Relaxed structures: I-42d CuAlSe2(110) on Fd-3m Ge(110)

1 cell of CuAlSe2(110) on 2 of Ge(110), with [1-1-1] along [1-1-2]; the film is strained by +2.8% and +1.5% in the plane and −1.7% along its normal. The learned potential PET-MAD placed the film on the substrate, for up to three pairs of terminations. DFT then relaxed up to 6 Å on each side of the interface, with the rest of the substrate held and the rest of the film rigid, and the same atoms of each slab alone.

The interface (12 Al, 12 Cu, 44 Ge, 4 H and 24 Se atoms), relaxed in r2SCAN+rVV10:
96
Lattice="4.0008 5.658 0 -4.0008 5.658 0 0 0 60.48" pbc="T T F"
H 0.011 1.942 7.805
H -1.999 5.136 7.801
H 2.002 5.136 7.801
H 0.011 7.6 7.805
Ge 0.004 2.852 9.047
Ge -1.997 4.229 9.047
Ge 2.004 4.229 9.047
Ge 0.004 8.509 9.047
Ge 0.004 1.418 11.018
Ge -1.997 5.659 11.018
Ge 2.004 5.659 11.018
Ge 0.004 7.076 11.018
Ge 0.002 2.829 13.021
Ge -1.998 4.246 13.02
Ge 2.003 4.246 13.02
Ge 0.002 8.487 13.021
Ge 0 1.414 15.021
Ge -2 5.658 15.021
Ge 2 5.658 15.021
Ge 0 7.073 15.021
Ge 0 2.829 17.021
Ge -2 4.244 17.021
Ge 2 4.244 17.021
Ge 0 8.487 17.021
Ge 0 1.414 19.022
Ge -2 5.658 19.022
Ge 2 5.658 19.022
Ge 0 7.073 19.022
Ge 0 2.829 21.022
Ge -2 4.244 21.022
Ge 2 4.244 21.022
Ge 0 8.487 21.022
Ge 0 1.414 23.023
Ge -2 5.658 23.023
Ge 2 5.658 23.023
Ge 0 7.073 23.023
Ge -0.007 2.829 25.025
Ge -2.002 4.249 25.02
Ge 1.994 4.244 25.02
Ge -0.001 8.492 25.032
Ge 0.013 1.399 27.022
Ge -2.01 5.615 27.045
Ge 1.997 5.664 27.013
Ge -0.026 7.055 27.034
Ge -0.07 2.948 28.924
Ge 0.054 8.662 28.903
Ge 1.973 4.312 29.061
Ge -1.985 4.448 29.201
Cu -2.062 5.871 31.025
Al 2.064 5.86 30.986
Se -0.002 1.654 31.059
Se -0.012 7.265 31.07
Cu 0.003 3.106 32.97
Se -2.006 4.493 33.028
Se 2.004 4.504 32.999
Al -0.006 8.799 32.994
Se 0.01 1.669 34.93
Al -2.008 5.937 34.943
Cu 2.001 5.954 34.939
Se -0.016 7.324 34.907
Al -0.003 3.098 36.868
Se -1.99 4.487 36.865
Se 1.982 4.491 36.871
Cu -0.006 8.77 36.873
Se -0.018 1.663 38.806
Cu -2.007 5.943 38.805
Al 1.999 5.926 38.808
Se 0.011 7.315 38.812
Cu -0.006 3.112 40.749
Se -2.019 4.491 40.748
Se 2.011 4.487 40.741
Al -0.003 8.756 40.745
Se 0.011 1.657 42.688
Al -2.002 5.926 42.684
Cu 1.994 5.943 42.682
Se -0.018 7.321 42.682
Al -0.003 3.098 44.621
Se -1.99 4.487 44.618
Se 1.982 4.491 44.624
Cu -0.006 8.77 44.626
Se -0.018 1.663 46.558
Cu -2.007 5.943 46.558
Al 1.999 5.926 46.561
Se 0.011 7.315 46.565
Se 2.021 4.437 48.467
Se -2.013 4.49 48.475
Al 0.031 8.729 48.51
Cu -0.02 3.085 48.619
Al -2.045 5.941 50.428
Se 0.006 7.241 50.395
Se -0.1 1.535 50.467
Cu 1.854 5.56 50.608
Al 0.151 3.58 51.649
Cu -0.068 9.178 51.752
Se -1.936 4.521 52.322
Se 2.007 4.451 52.692

The strained slab of I-42d CuAlSe2(110) alone (12 Al, 12 Cu and 24 Se atoms), relaxed in r2SCAN+rVV10:
48
Lattice="4.0008 5.658 0 -4.0008 5.658 0 0 0 35.84" pbc="T T F"
Se 0.003 1.641 6.933
Se 0.057 7.356 7.292
Cu -2.071 6.355 7.853
Al 2.15 6.427 7.991
Cu -0.164 2.748 9.018
Se -2.008 4.423 9.23
Se 1.892 4.37 9.16
Al -0.052 8.769 9.195
Cu 1.968 5.909 11.024
Al -1.981 5.904 11.127
Se 0.01 1.615 11.161
Se -0.021 7.327 11.152
Al -0.013 3.101 13.073
Se -1.999 4.49 13.07
Se 1.972 4.494 13.076
Cu -0.016 8.773 13.078
Se -0.028 1.666 15.01
Cu -2.017 5.946 15.01
Al 1.99 5.929 15.013
Se 0.001 7.319 15.017
Se 2.002 4.49 16.946
Al -0.013 8.759 16.949
Cu -0.016 3.115 16.954
Se -2.028 4.494 16.953
Se 0.001 1.661 18.893
Al -2.011 5.929 18.889
Cu 1.984 5.946 18.886
Se -0.028 7.324 18.887
Al -0.013 3.101 20.826
Se -1.999 4.49 20.823
Se 1.972 4.494 20.829
Cu -0.016 8.773 20.831
Se -0.028 1.666 22.763
Cu -2.017 5.946 22.763
Al 1.99 5.929 22.766
Se 0.001 7.319 22.77
Se 2.011 4.44 24.672
Se -2.023 4.494 24.68
Al 0.021 8.732 24.714
Cu -0.029 3.089 24.824
Al -2.055 5.944 26.633
Se -0.004 7.244 26.599
Se -0.109 1.538 26.672
Cu 1.844 5.564 26.813
Al 0.142 3.584 27.854
Cu -0.078 9.181 27.957
Se -1.946 4.524 28.527
Se 1.997 4.455 28.897
